Relaxed structures from a DFT study of these cases:
- MoCl5 adsorbed on a full inhibitor layer of bis(dimethylamino)dimethylsilane (bound by SiMe2(NMe2)2 + 2 H* → SiC4H13N* + C2H7N; 2.0 per nm²) on amorphous WO3 with 4.1 OH per nm² (a model of tungsten's native oxide)
- the reaction MoCl5 → MoCl4* + Cl* at a full inhibitor layer of bis(dimethylamino)dimethylsilane (bound by SiMe2(NMe2)2 + 2 H* → SiC4H13N* + C2H7N; 2.0 per nm²) on amorphous WO3 with 4.1 OH per nm² (a model of tungsten's native oxide)
- the reaction [C4H12NSi]H* + MoCl5 → [C4H12NSi]MoCl4* + HCl at a full inhibitor layer of bis(dimethylamino)dimethylsilane (bound by SiMe2(NMe2)2 + 2 H* → SiC4H13N* + C2H7N; 2.0 per nm²) on amorphous WO3 with 4.1 OH per nm² (a model of tungsten's native oxide)
- MoCl5 adsorbed on a full inhibitor layer of bis(dimethylamino)dimethylsilane (bound by SiMe2(NMe2)2 + 2 H* → SiC4H13N* + C2H7N; 2.0 per nm²), less one molecule per cell, on amorphous WO3 with 4.1 OH per nm² (a model of tungsten's native oxide)
- the reaction O-H* + MoCl5 → O-MoCl4* + HCl at a full inhibitor layer of bis(dimethylamino)dimethylsilane (bound by SiMe2(NMe2)2 + 2 H* → SiC4H13N* + C2H7N; 2.0 per nm²), less one molecule per cell, on amorphous WO3 with 4.1 OH per nm² (a model of tungsten's native oxide)
- the reaction MoCl5 → MoCl4* + Cl* at a full inhibitor layer of bis(dimethylamino)dimethylsilane (bound by SiMe2(NMe2)2 + 2 H* → SiC4H13N* + C2H7N; 2.0 per nm²), less one molecule per cell, on amorphous WO3 with 4.1 OH per nm² (a model of tungsten's native oxide)
- the reaction [C4H12NSi]H* + MoCl5 → [C4H12NSi]MoCl4* + HCl at a full inhibitor layer of bis(dimethylamino)dimethylsilane (bound by SiMe2(NMe2)2 + 2 H* → SiC4H13N* + C2H7N; 2.0 per nm²), less one molecule per cell, on amorphous WO3 with 4.1 OH per nm² (a model of tungsten's native oxide)

They can include metastable forms and reference structures, such as a clean host or a free molecule. Learned potentials proposed many of the starting structures, and made any amorphous part.

A slab (C12H39N3O75Si3W24), relaxed in r2SCAN+rVV10 with the first 41 atoms held:
156
Lattice="13 0 0 -6.5 11.2583 0 0 0 27.5" pbc="T T F"
O 9.265 6.312 6
O 4.03 7.802 6.834
O 5.083 1.396 6.901
O 6.802 7.093 6.995
W 8.525 6.497 7.505
O 9.619 2.319 7.848
W 5.19 7.299 7.954
O -4.59 11.031 8.09
O 8.461 4.839 8.161
O -3.351 7.589 8.39
W 5.209 1.922 8.495
O -0.436 8.037 8.541
O 4.078 3.421 8.591
O 6.772 2.964 8.651
O 0 2.267 8.779
O 4.562 5.848 8.786
O 1.914 5.646 9.039
W 8.707 3.062 9.056
O 5.324 8.605 9.173
O 6.236 0.538 9.312
O -2.498 9.727 9.434
O 3.776 1.086 9.534
O 7.17 6.813 9.628
W -1.751 8.041 9.59
W 3.143 4.679 9.686
W -3.952 10.958 9.659
O -5.116 9.355 10.006
O -2.032 6.262 10.066
O 8.383 1.628 10.191
O 9.856 3.882 10.182
O 2.038 3.284 10.321
W 0.402 2.379 10.407
O 1.269 0.734 10.642
W 6.707 8.163 10.662
O -0.513 4.042 10.75
W 7.045 0.512 11.014
O 11.819 1.503 11.228
O 2.555 7.682 11.188
O 1.342 10.29 11.179
O 3.686 5.254 11.291
O -0.996 8.367 11.286
O 5.695 9.839 11.319
W -1.925 4.963 11.425
O 5.254 7.319 11.633
O 5.411 0.144 11.778
O -3.495 10.364 11.792
O 9.188 5.704 12.005
O 7.723 7.892 12.212
W 5.124 11.24 12.218
O -1.037 6.092 12.448
W 3.571 7.047 12.391
O 3.293 1.662 12.536
O 7.272 1.708 12.51
O 3.464 10.999 12.695
O 0.627 2.746 12.804
O 10.557 3.733 12.781
W 3.895 0.124 12.932
W 8.757 6.792 13.343
O -2.753 7.733 13.296
W -0.743 8.223 13.282
O 1.012 8.907 13.281
O 2.22 6.071 13.472
O 3.566 8.452 13.597
O 6.108 11.242 13.684
O -1.445 9.754 13.836
O 4.537 5.792 13.984
O 7.175 6.056 14.14
O 5.321 1.04 14.21
W 6.882 1.886 14.323
O 6.231 3.564 14.333
O 2.703 3.416 14.392
W 2.308 9.781 14.38
O 7.963 0.123 14.459
W 0.8 3.192 14.488
O -3.747 11.024 14.529
O 8.693 2.848 14.56
O 9.655 5.458 14.56
W 10.243 3.722 14.655
O -0.825 4.072 14.689
O -0.539 7.312 14.734
O 10.972 1.821 14.797
O -4.668 8.223 14.934
W 2.968 5.224 14.978
O 3.982 10.474 15.305
W 6.07 5.28 15.416
O 0.512 1.751 15.506
O 1.246 4.801 15.645
W -4.605 9.854 15.616
W 11.764 0.452 15.666
O 1.76 9.063 15.821
H 4.053 1.602 16.015
O 4.447 4.445 16.043
H -0.82 5.969 16.123
O 6.727 10.387 16.093
O 6.925 1.762 16.243
O 3.021 6.561 16.299
O 5.576 6.871 16.351
H -1.933 7.922 16.48
O 10.41 3.836 16.579
O 7.159 4.69 16.614
H -3.127 6.617 16.667
H -1.037 10.478 16.982
C 3.723 1.647 17.05
H 2.833 2.273 17.114
N -1.118 6.089 17.11
C -2.236 7.077 17.092
O -3.706 9.744 17.077
O 11.458 0.83 17.31
Si 4.244 7.04 17.334
H 0.333 7.601 17.264
H 3.51 0.65 17.429
H 4.925 3.206 17.481
H 0.618 3.557 17.535
H 4.252 9.528 17.463
Si 6.442 1.348 17.701
H 0.902 5.995 17.72
H 6.754 8.413 17.666
Si -1.684 4.446 17.772
C 0.066 6.684 17.789
H 0.505 10.265 17.794
C -0.443 10.809 17.838
N 4.802 2.26 17.882
H 2.704 8.832 17.898
C 3.783 8.703 17.993
H -2.431 7.407 18.109
C -0.169 3.523 18.286
H 7.562 6.389 18.365
H -0.432 2.48 18.471
H 3.493 5.109 18.695
H 5.266 5.222 18.68
C 4.34 5.799 18.737
N 6.661 8.241 18.66
H 8.57 1.693 18.767
H -0.189 6.895 18.829
H -0.967 10.524 18.753
H 7.587 3.147 18.89
C 7.561 2.059 18.984
H 9.282 5.188 18.954
H 4.077 8.762 19.04
H 6.148 10.243 18.975
C 7.609 7.225 19.065
H -4.354 7.596 19.105
H 0.213 3.962 19.212
C -2.745 4.796 19.247
C 4.359 2.375 19.294
H 3.379 2.848 19.327
C 6.815 9.487 19.39
H -5.154 9.875 19.357
H 4.286 1.374 19.72
H 4.326 6.308 19.702
H 10.093 3.857 19.782
H 5.071 2.971 19.859
H -2.278 5.495 19.944
H 7.31 1.78 20.008
H 7.352 6.855 20.064
H 6.547 9.329 20.44

A slab (C12H39N3O75Si3W24), relaxed in r2SCAN+rVV10 with the first 41 atoms held:
156
Lattice="13 0 0 -6.5 11.2583 0 0 0 27.5" pbc="T T F"
O 9.265 6.312 6
O 4.03 7.802 6.834
O 5.083 1.396 6.901
O 6.802 7.093 6.995
W 8.525 6.497 7.505
O 9.619 2.319 7.848
W 5.19 7.299 7.954
O -4.59 11.031 8.09
O 8.461 4.839 8.161
O -3.351 7.589 8.39
W 5.209 1.922 8.495
O -0.436 8.037 8.541
O 4.078 3.421 8.591
O 6.772 2.964 8.651
O 0 2.267 8.779
O 4.562 5.848 8.786
O 1.914 5.646 9.039
W 8.707 3.062 9.056
O 5.324 8.605 9.173
O 6.236 0.538 9.312
O -2.498 9.727 9.434
O 3.776 1.086 9.534
O 7.17 6.813 9.628
W -1.751 8.041 9.59
W 3.143 4.679 9.686
W -3.952 10.958 9.659
O -5.116 9.355 10.006
O -2.032 6.262 10.066
O 8.383 1.628 10.191
O 9.856 3.882 10.182
O 2.038 3.284 10.321
W 0.402 2.379 10.407
O 1.269 0.734 10.642
W 6.707 8.163 10.662
O -0.513 4.042 10.75
W 7.045 0.512 11.014
O 11.819 1.503 11.228
O 2.555 7.682 11.188
O 1.342 10.29 11.179
O 3.686 5.254 11.291
O -0.996 8.367 11.286
O 5.697 9.839 11.317
W -1.926 4.962 11.423
O 5.254 7.32 11.631
O 5.412 0.142 11.779
O -3.495 10.364 11.79
O 9.187 5.707 12.01
O 7.718 7.888 12.217
W 5.126 11.239 12.218
O -1.04 6.089 12.448
W 3.572 7.047 12.39
O 3.292 1.661 12.535
O 7.26 1.725 12.5
O 3.466 10.99 12.691
O 0.626 2.742 12.803
O 10.557 3.732 12.777
W 3.893 0.123 12.931
W 8.753 6.792 13.348
O -2.758 7.737 13.299
W -0.751 8.219 13.283
O 1.011 8.899 13.274
O 2.219 6.074 13.468
O 3.565 8.452 13.598
O 6.109 11.235 13.684
O -1.443 9.755 13.833
O 4.544 5.797 13.99
O 5.319 1.037 14.209
O 7.185 6.042 14.158
W 6.88 1.886 14.315
O 6.216 3.559 14.343
O 7.963 0.132 14.426
O 2.702 3.432 14.382
W 2.301 9.785 14.365
W 0.803 3.199 14.484
O -3.754 11.02 14.524
O 8.691 2.856 14.556
W 10.247 3.721 14.649
O 9.666 5.459 14.561
O -0.817 4.086 14.681
O -0.544 7.316 14.74
O 10.975 1.822 14.77
O -4.674 8.226 14.935
W 2.966 5.241 14.979
O 3.967 10.48 15.302
W 6.073 5.269 15.431
O 0.51 1.759 15.501
W -4.619 9.859 15.616
W 11.751 0.455 15.661
O 1.258 4.808 15.663
O 1.739 9.092 15.814
H 4.06 1.605 16.023
O 4.431 4.459 16.055
H -0.822 5.984 16.124
O 6.718 10.405 16.097
O 6.937 1.739 16.234
O 3.026 6.623 16.265
O 5.606 6.852 16.379
H -1.948 7.931 16.532
O 10.429 3.824 16.572
O 7.147 4.651 16.627
H -3.123 6.601 16.65
H -1.059 10.469 17.004
C 3.738 1.66 17.061
H 2.856 2.297 17.127
N -1.117 6.088 17.114
C -2.249 7.061 17.109
O -3.713 9.761 17.074
O 11.436 0.863 17.296
Si 4.248 7.073 17.304
H 0.324 7.612 17.273
H 3.514 0.667 17.445
H 3.158 9.278 17.416
H 4.962 3.207 17.479
H 0.663 3.58 17.522
Si 6.46 1.332 17.695
H 0.904 6.007 17.721
H 4.891 9.403 17.728
Si -1.657 4.429 17.759
C 0.063 6.69 17.794
H 0.492 10.241 17.796
C -0.448 10.799 17.847
N 4.83 2.264 17.883
H 7.809 7.622 17.904
C 4.003 8.801 17.907
H -2.471 7.353 18.133
C -0.13 3.52 18.265
H -0.381 2.471 18.43
H 3.448 5.076 18.53
H 8.6 1.651 18.741
C 4.215 5.831 18.714
H 6.961 9.836 18.703
H 5.182 5.329 18.806
H 7.392 6.184 18.817
H -0.193 6.894 18.835
H -0.962 10.53 18.773
H 7.639 3.117 18.869
C 7.642 7.242 18.913
C 7.599 2.03 18.968
H 9.307 5.127 18.955
H 3.836 8.781 18.985
H 0.237 3.949 19.203
C -2.714 4.748 19.244
C 4.4 2.389 19.297
H 3.431 2.883 19.339
H 8.589 7.341 19.472
N 6.54 7.962 19.52
H 4.31 1.39 19.724
H 4.001 6.321 19.666
C 6.835 9.376 19.686
H 10.141 3.801 19.769
H 5.13 2.969 19.856
H -2.255 5.449 19.946
H 7.354 1.758 19.996
H 6.001 9.875 20.181
H -5.242 9.566 20.26
H 6.324 7.553 20.422

A slab (C12Cl5H39MoN3O75Si3W24, net moment 1 μB), relaxed in r2SCAN+rVV10 with the first 41 atoms held:
162
Lattice="13 0 0 -6.5 11.2583 0 0 0 30" pbc="T T F"
O 9.265 6.312 6
O 4.03 7.802 6.834
O 5.083 1.396 6.901
O 6.802 7.093 6.995
W 8.525 6.497 7.505
O 9.619 2.319 7.848
W 5.19 7.299 7.954
O -4.59 11.031 8.09
O 8.461 4.839 8.161
O -3.351 7.589 8.39
W 5.209 1.922 8.495
O -0.436 8.037 8.541
O 4.078 3.421 8.591
O 6.772 2.964 8.651
O 0 2.267 8.779
O 4.562 5.848 8.786
O 1.914 5.646 9.039
W 8.707 3.062 9.056
O 5.324 8.605 9.173
O 6.236 0.538 9.312
O -2.498 9.727 9.434
O 3.776 1.086 9.534
O 7.17 6.813 9.628
W -1.751 8.041 9.59
W 3.143 4.679 9.686
W -3.952 10.958 9.659
O -5.116 9.355 10.006
O -2.032 6.262 10.066
O 8.383 1.628 10.191
O 9.856 3.882 10.182
O 2.038 3.284 10.321
W 0.402 2.379 10.408
O 1.269 0.734 10.642
W 6.707 8.163 10.662
O -0.513 4.042 10.75
W 7.045 0.512 11.014
O 11.819 1.503 11.228
O 2.555 7.682 11.188
O 1.342 10.29 11.179
O 3.686 5.254 11.291
O -0.996 8.367 11.286
O 5.693 9.843 11.319
W -1.928 4.959 11.424
O 5.256 7.32 11.63
O 5.405 0.141 11.769
O -3.5 10.36 11.787
O 9.187 5.711 11.998
O 7.722 7.903 12.213
W 5.124 11.242 12.218
O -1.041 6.09 12.447
W 3.572 7.045 12.39
O 3.284 1.654 12.534
O 7.274 1.684 12.524
O 3.466 10.998 12.693
O 0.625 2.747 12.802
O 10.549 3.736 12.78
W 3.894 0.118 12.926
W 8.75 6.795 13.335
O -2.755 7.734 13.295
W -0.758 8.21 13.283
O 1.01 8.901 13.292
O 2.216 6.074 13.465
O 3.573 8.454 13.594
O 6.113 11.24 13.688
O -1.445 9.747 13.832
O 4.536 5.792 13.972
O 7.172 6.034 14.103
O 5.316 1.021 14.205
W 6.878 1.861 14.346
O 6.225 3.544 14.331
O 2.703 3.422 14.375
W 2.3 9.768 14.372
O 7.97 0.121 14.478
W 0.795 3.203 14.484
O -3.751 11.005 14.521
O 8.691 2.842 14.574
O 9.649 5.461 14.559
W 10.233 3.73 14.66
O -0.828 4.077 14.68
O -0.551 7.308 14.739
O 10.977 1.816 14.774
O -4.681 8.206 14.928
W 2.969 5.221 14.964
O 4.003 10.484 15.281
W 6.087 5.257 15.396
O 0.512 1.755 15.497
W 11.774 0.456 15.633
O 1.25 4.806 15.64
W -4.612 9.839 15.607
O 1.812 9.071 15.842
H 4.02 1.532 16.024
O 4.449 4.454 16.035
H -0.868 5.977 16.14
O 6.729 10.394 16.091
O 6.878 1.743 16.258
O 3.019 6.583 16.277
O 5.615 6.858 16.333
H -1.97 7.936 16.49
O 10.42 3.823 16.567
O 7.194 4.69 16.581
H -3.171 6.636 16.674
C 3.681 1.612 17.054
H 2.77 2.21 17.087
N -1.165 6.101 17.124
C -2.28 7.093 17.102
O -3.725 9.733 17.075
H 3.895 9.483 17.181
H -1.014 10.468 17.187
O 11.467 0.836 17.297
Si 4.264 7.028 17.273
H 0.268 7.633 17.3
H 4.833 3.222 17.435
H 3.494 0.626 17.473
H 0.571 3.58 17.565
H 0.865 6.021 17.7
Si 6.399 1.421 17.755
Si -1.732 4.462 17.798
C 0.022 6.698 17.803
N 4.732 2.287 17.868
C 4.016 8.722 17.944
H 0.536 10.367 18.015
C -0.428 10.884 18.011
H -2.469 7.429 18.119
H 7.318 8.345 18.175
C -0.203 3.574 18.332
H -0.445 2.543 18.586
H 3.113 8.718 18.562
H 4.849 9.001 18.592
H 3.533 5.126 18.68
H 5.298 5.271 18.698
C 4.362 5.836 18.716
H -5.688 10.552 18.711
H 10.992 0.762 18.771
H 8.492 1.982 18.81
H -0.22 6.878 18.85
H 7.391 3.352 18.866
H 9.157 5.13 18.852
C 7.455 2.27 18.995
H -0.938 10.659 18.952
H 8.376 7.242 19.084
H 0.188 4.062 19.23
C 10.134 4.801 19.21
C 7.562 7.956 19.164
C 4.274 2.436 19.273
H 3.276 2.875 19.282
H 6.688 7.441 19.575
H 4.228 1.451 19.734
H 4.303 6.361 19.673
H 4.96 3.074 19.823
H 9.988 3.873 19.771
C -5.806 10.292 19.767
H -2.471 5.545 19.905
H 7.224 2.003 20.027
N -5.075 9.062 20.046
H 6.131 10.128 19.972
Cl 10.632 0.764 20.069
H -5.458 11.104 20.398
Cl -1.93 8.137 20.752
Mo -3.985 8.86 21.548
Cl -3.055 11.012 21.54
Cl 8.425 6.65 21.925
Cl -5.365 9.504 23.247

A slab (C12Cl4H38MoN3O75Si3W24, net moment 1 μB), relaxed in r2SCAN+rVV10 with the first 41 atoms held:
160
Lattice="13 0 0 -6.5 11.2583 0 0 0 30" pbc="T T F"
O 9.265 6.312 6
O 4.03 7.802 6.834
O 5.083 1.396 6.901
O 6.802 7.093 6.995
W 8.525 6.497 7.505
O 9.619 2.319 7.848
W 5.19 7.299 7.954
O -4.59 11.031 8.09
O 8.461 4.839 8.161
O -3.351 7.589 8.39
W 5.209 1.922 8.495
O -0.436 8.037 8.541
O 4.078 3.421 8.591
O 6.772 2.964 8.651
O 0 2.267 8.779
O 4.562 5.848 8.786
O 1.914 5.646 9.039
W 8.707 3.062 9.056
O 5.324 8.605 9.173
O 6.236 0.538 9.312
O -2.498 9.727 9.434
O 3.776 1.086 9.534
O 7.17 6.813 9.628
W -1.751 8.041 9.59
W 3.143 4.679 9.686
W -3.952 10.958 9.659
O -5.116 9.355 10.006
O -2.032 6.262 10.066
O 8.383 1.628 10.191
O 9.856 3.882 10.182
O 2.038 3.284 10.321
W 0.402 2.379 10.408
O 1.269 0.734 10.642
W 6.707 8.163 10.662
O -0.513 4.042 10.75
W 7.045 0.512 11.014
O 11.819 1.503 11.228
O 2.555 7.682 11.188
O 1.342 10.29 11.179
O 3.686 5.254 11.291
O -0.996 8.367 11.286
O 5.702 9.839 11.329
W -1.926 4.961 11.427
O 5.252 7.316 11.626
O 5.415 0.137 11.778
O -3.498 10.379 11.789
O 9.175 5.709 12.011
O 7.71 7.895 12.222
W 5.126 11.242 12.222
O -1.041 6.091 12.445
W 3.571 7.043 12.389
O 3.311 1.691 12.487
O 7.266 1.712 12.508
O 3.467 10.993 12.7
O 0.608 2.751 12.828
O 10.557 3.741 12.788
W 3.89 0.155 12.918
W 8.759 6.803 13.346
O -2.758 7.749 13.268
W -0.756 8.24 13.28
O 1.007 8.912 13.293
O 2.231 6.039 13.449
O 3.559 8.444 13.602
O 12.603 0.007 13.69
O -1.46 9.767 13.839
O 4.55 5.799 13.994
O 5.307 1.052 14.208
O 7.189 6.08 14.193
W 6.876 1.881 14.322
O 6.232 3.568 14.34
O 7.965 0.126 14.445
O 2.695 3.389 14.389
W 2.31 9.782 14.379
O 8.683 2.866 14.544
W 0.783 3.19 14.513
O -3.773 11.086 14.497
O 9.665 5.482 14.557
W 10.231 3.737 14.665
O -0.84 4.074 14.715
O -0.555 7.318 14.724
O 10.952 1.835 14.827
O -4.626 8.267 14.943
W 2.976 5.187 14.953
O 3.988 10.478 15.298
W 6.075 5.262 15.431
O 0.492 1.751 15.539
O 1.248 4.789 15.643
W -4.597 9.908 15.601
W 11.755 0.464 15.677
O 1.793 9.086 15.843
O 4.432 4.438 16.035
H -0.857 5.994 16.126
O 6.725 10.4 16.091
O 6.943 1.728 16.226
O 2.978 6.567 16.256
H 4.11 1.605 16.358
O 5.57 6.836 16.406
H -1.879 8.009 16.471
O 10.353 3.873 16.585
O 7.136 4.653 16.644
H -3.127 6.751 16.602
N -1.16 6.137 17.107
C -2.235 7.171 17.064
O -3.683 9.863 17.057
H -1.077 10.49 17.17
O 11.432 0.811 17.328
Si 4.185 6.973 17.299
H 0.352 7.589 17.263
H 4.081 9.47 17.329
C 3.903 1.729 17.42
H 3.073 2.426 17.543
H 0.454 3.526 17.615
Si 6.658 1.282 17.731
H 5.264 3.217 17.663
H 0.565 10.167 17.711
Si -1.799 4.531 17.799
H 0.843 5.966 17.757
C 0.037 6.693 17.799
H 3.663 0.77 17.875
H 6.777 8.533 17.947
C -0.324 10.773 17.909
C 3.898 8.649 18.017
N 5.111 2.295 18.095
H -2.442 7.5 18.079
H 2.845 8.699 18.31
C -0.331 3.57 18.371
H 8.369 7.912 18.43
H 8.929 1.484 18.507
H 3.569 4.893 18.492
H -0.649 2.549 18.592
H -5.423 11.078 18.602
H 8.053 2.992 18.741
C 4.215 5.744 18.715
C 7.979 1.907 18.849
H 9.115 5.348 18.828
H -0.229 6.934 18.829
C 7.387 8.217 18.793
H 5.966 10.386 18.828
H 5.23 5.371 18.88
H 4.493 8.781 18.924
H -0.703 10.522 18.903
C 10.077 4.984 19.195
H 0.079 4.018 19.28
H 6.922 7.364 19.291
C -6.084 10.585 19.323
C 4.884 2.464 19.554
H 3.872 6.198 19.648
H 3.93 2.959 19.724
N 7.528 9.326 19.739
H 9.889 4.097 19.805
H 7.844 1.647 19.9
H -2.493 5.744 19.853
H 4.858 1.481 20.021
H 5.688 3.06 19.979
H -6.238 11.238 20.177
Cl -2.395 8.502 20.641
Cl 2.852 0.107 21.269
Mo -4.505 9.181 21.325
Cl 7.942 6.966 21.719
Cl 7.001 9.851 22.924

A slab (C12H39N3O75Si3W24), relaxed in r2SCAN+rVV10 with the first 41 atoms held:
156
Lattice="13 0 0 -6.5 11.2583 0 0 0 27.5" pbc="T T F"
O 9.265 6.312 6
O 4.03 7.802 6.834
O 5.083 1.396 6.901
O 6.802 7.093 6.995
W 8.525 6.497 7.505
O 9.619 2.319 7.848
W 5.19 7.299 7.954
O -4.59 11.031 8.09
O 8.461 4.839 8.161
O -3.351 7.589 8.39
W 5.209 1.922 8.495
O -0.436 8.037 8.541
O 4.078 3.421 8.591
O 6.772 2.964 8.651
O 0 2.267 8.779
O 4.562 5.848 8.786
O 1.914 5.646 9.039
W 8.707 3.062 9.056
O 5.324 8.605 9.173
O 6.236 0.538 9.312
O -2.498 9.727 9.434
O 3.776 1.086 9.534
O 7.17 6.813 9.628
W -1.751 8.041 9.59
W 3.143 4.679 9.686
W -3.952 10.958 9.659
O -5.116 9.355 10.006
O -2.032 6.262 10.066
O 8.383 1.628 10.191
O 9.856 3.882 10.182
O 2.038 3.284 10.321
W 0.402 2.379 10.407
O 1.269 0.734 10.642
W 6.707 8.163 10.662
O -0.513 4.042 10.75
W 7.045 0.512 11.014
O 11.819 1.503 11.228
O 2.555 7.682 11.188
O 1.342 10.29 11.179
O 3.686 5.254 11.291
O -0.996 8.367 11.286
O 5.698 9.837 11.327
W -1.924 4.964 11.424
O 5.254 7.316 11.634
O 5.408 0.145 11.776
O -3.496 10.359 11.785
O 9.197 5.711 11.996
O 7.721 7.894 12.211
W 5.123 11.242 12.219
O -1.034 6.092 12.449
W 3.572 7.047 12.392
O 7.266 1.706 12.509
O 3.286 1.653 12.55
O 3.462 10.999 12.697
O 0.617 2.767 12.822
O 10.565 3.74 12.786
W 3.892 0.112 12.931
W 8.759 6.794 13.337
O -2.753 7.742 13.292
W -0.746 8.213 13.28
O 1.014 8.903 13.294
O 2.217 6.084 13.488
O 3.568 8.456 13.594
O 12.605 0.004 13.683
O -1.438 9.751 13.829
O 4.533 5.788 13.983
O 7.179 6.02 14.099
O 5.318 1.026 14.211
W 6.878 1.871 14.323
O 6.208 3.546 14.326
O 2.697 3.438 14.39
W 2.31 9.781 14.379
O 7.958 0.124 14.458
O 8.682 2.858 14.549
W 0.791 3.212 14.506
O -3.759 10.994 14.517
O 9.66 5.47 14.552
W 10.235 3.726 14.657
O -0.83 4.094 14.711
O -0.543 7.302 14.732
O 10.974 1.842 14.805
O -4.684 8.203 14.927
W 2.967 5.235 14.99
O 3.983 10.494 15.291
W 6.088 5.258 15.391
O 0.506 1.769 15.522
W -4.624 9.836 15.611
W 11.763 0.467 15.676
O 1.256 4.811 15.68
O 1.793 9.073 15.838
H 4.031 1.574 16.015
O 4.448 4.462 16.052
H -0.876 6 16.125
O 6.717 10.399 16.084
O 6.919 1.753 16.244
O 3.037 6.597 16.312
O 5.632 6.874 16.303
H -1.911 8.001 16.485
O 10.364 3.858 16.578
O 7.17 4.676 16.595
H -3.152 6.734 16.617
C 3.703 1.642 17.05
H -1.074 10.478 17.011
H 2.816 2.273 17.102
N -1.175 6.134 17.11
C -2.259 7.159 17.075
O -3.711 9.743 17.063
H 3.741 9.467 17.198
O 11.437 0.84 17.316
Si 4.307 7.051 17.272
H 0.321 7.606 17.263
H 3.484 0.653 17.447
H 4.909 3.205 17.449
H 0.472 3.555 17.615
Si 6.426 1.35 17.703
H 0.839 5.985 17.729
Si -1.795 4.517 17.789
C 0.024 6.699 17.792
H 0.484 10.264 17.796
N 4.786 2.266 17.868
C 4.091 8.756 17.938
C -0.462 10.812 17.852
H -2.475 7.482 18.09
H 5.036 9.124 18.346
C -0.316 3.577 18.369
H 7.184 8.069 18.359
H -0.612 2.549 18.583
H 5.339 5.24 18.623
C 4.454 5.871 18.726
H -6.084 10.572 18.674
H 8.55 1.698 18.773
H 3.572 5.23 18.791
H 9.124 5.356 18.801
H -0.229 6.923 18.829
H 3.361 8.723 18.753
H -0.97 10.537 18.78
H 7.57 3.154 18.878
C 7.542 2.067 18.984
C 10.063 4.947 19.18
C 4.344 2.409 19.277
H 3.368 2.891 19.302
H 0.082 4.031 19.28
C 7.539 8.035 19.403
H -4.371 8.101 19.37
H 4.26 1.417 19.721
H 9.833 4.037 19.739
H 4.541 6.417 19.669
C -5.696 10.423 19.693
H -4.613 10.569 19.654
H 5.061 3.007 19.833
H 7.268 7.067 19.828
H -2.499 5.661 19.882
H 7.287 1.8 20.01
N 7.029 9.104 20.248
H -6.125 11.189 20.341
H 6.028 8.994 20.36

A slab (C8Cl5H28MoN2O75Si2W24, net moment 1 μB), relaxed in r2SCAN+rVV10 with the first 41 atoms held:
145
Lattice="13 0 0 -6.5 11.2583 0 0 0 30" pbc="T T F"
O 9.265 6.312 6
O 4.03 7.802 6.834
O 5.083 1.396 6.901
O 6.802 7.093 6.995
W 8.525 6.497 7.505
O 9.619 2.319 7.848
W 5.19 7.299 7.954
O -4.59 11.031 8.09
O 8.461 4.839 8.161
O -3.351 7.589 8.39
W 5.209 1.922 8.495
O -0.436 8.037 8.541
O 4.078 3.421 8.591
O 6.772 2.964 8.651
O 0 2.267 8.779
O 4.562 5.848 8.786
O 1.914 5.646 9.039
W 8.707 3.062 9.056
O 5.324 8.605 9.173
O 6.236 0.538 9.312
O -2.498 9.727 9.434
O 3.776 1.086 9.534
O 7.17 6.813 9.628
W -1.751 8.041 9.59
W 3.143 4.679 9.686
W -3.952 10.958 9.659
O -5.116 9.355 10.006
O -2.032 6.262 10.066
O 8.383 1.628 10.191
O 9.856 3.882 10.182
O 2.038 3.284 10.321
W 0.402 2.379 10.408
O 1.269 0.734 10.642
W 6.707 8.163 10.662
O -0.513 4.042 10.75
W 7.045 0.512 11.014
O 11.819 1.503 11.228
O 2.555 7.682 11.188
O 1.342 10.29 11.179
O 3.686 5.254 11.291
O -0.996 8.367 11.286
O 5.681 9.822 11.32
W -1.937 4.955 11.434
O 5.272 7.285 11.621
O 5.404 0.156 11.771
O -3.491 10.385 11.756
O 9.188 5.724 12.046
O 7.715 7.884 12.237
W 5.11 11.234 12.211
O -1.028 6.086 12.444
W 3.578 7.042 12.365
O 7.281 1.661 12.544
O 3.295 1.686 12.579
O 3.45 10.992 12.7
O 0.688 2.77 12.78
O 10.538 3.734 12.782
W 3.878 0.127 12.928
O -2.732 7.724 13.308
W -0.724 8.207 13.272
O 1.022 8.881 13.3
O 2.361 5.976 13.393
W 8.766 6.819 13.391
O 3.576 8.441 13.599
O 6.098 11.247 13.661
O -1.433 9.735 13.804
O 4.646 5.867 14.085
O 5.302 0.996 14.222
O 6.227 3.511 14.336
O 7.197 6.102 14.279
W 6.889 1.768 14.366
W 2.362 9.755 14.406
O -3.824 10.985 14.434
O 7.954 0.09 14.494
W 0.763 3.24 14.45
O 8.662 2.815 14.575
O 9.653 5.437 14.58
O 10.961 1.811 14.749
O 2.641 3.462 14.687
W 10.211 3.686 14.674
O -0.855 4.084 14.661
O -0.51 7.256 14.733
W 3.166 5.283 15.018
O -4.565 8.245 15.003
H 0.558 5.85 15.079
O 1.136 5.091 15.344
O 3.983 10.48 15.302
O 0.45 1.812 15.459
W 6.237 5.07 15.466
W 11.773 0.469 15.681
W -4.552 9.892 15.681
O 1.81 9.027 15.836
O 4.514 4.446 16.085
O 6.785 10.528 16.098
H -1.163 6.136 16.216
O 2.873 6.617 16.208
O 6.866 1.685 16.265
O 7.425 4.429 16.507
H 4.238 1.931 16.631
O 10.446 3.783 16.576
H 3.336 7.337 16.729
O 5.856 6.484 16.827
H -2.472 7.878 16.91
H -3.443 6.381 16.975
O -3.44 10.02 16.979
N -1.35 6.12 17.23
O 11.407 0.932 17.281
H 0.802 3.846 17.315
C -2.601 6.92 17.407
H -0.104 7.809 17.428
H -1.065 10.483 17.428
C 4.077 1.915 17.707
H 0.727 6.264 17.666
H 0.655 10.142 17.664
Si 6.796 1.25 17.817
Si -1.617 4.358 17.781
C -0.19 6.814 17.863
Cl 4.118 8.678 17.911
H 3.781 0.917 18.025
H 3.313 2.645 17.97
C -0.186 10.745 18.021
H -0.05 2.529 18.147
C 0.051 3.612 18.064
H 5.552 3.268 18.179
H 9.16 1.31 18.304
Cl 7.516 8.395 18.339
N 5.345 2.286 18.409
H -2.778 7.082 18.467
H 8.405 2.88 18.598
Mo 5.641 6.958 18.57
C 8.282 1.805 18.733
Cl 3.807 5.473 18.937
H -0.365 6.887 18.936
H 0.418 3.993 19.022
H -0.37 10.476 19.064
H 9.497 4.854 19.327
Cl 7.025 5.208 19.344
C -2.489 4.464 19.395
H 8.253 1.573 19.799
H 10.47 3.466 19.838
C 5.158 2.236 19.887
H -1.919 5.095 20.083
H 4.942 1.209 20.178
H 4.328 2.887 20.155
H 6.061 2.594 20.374
Cl 5.438 7.749 20.749
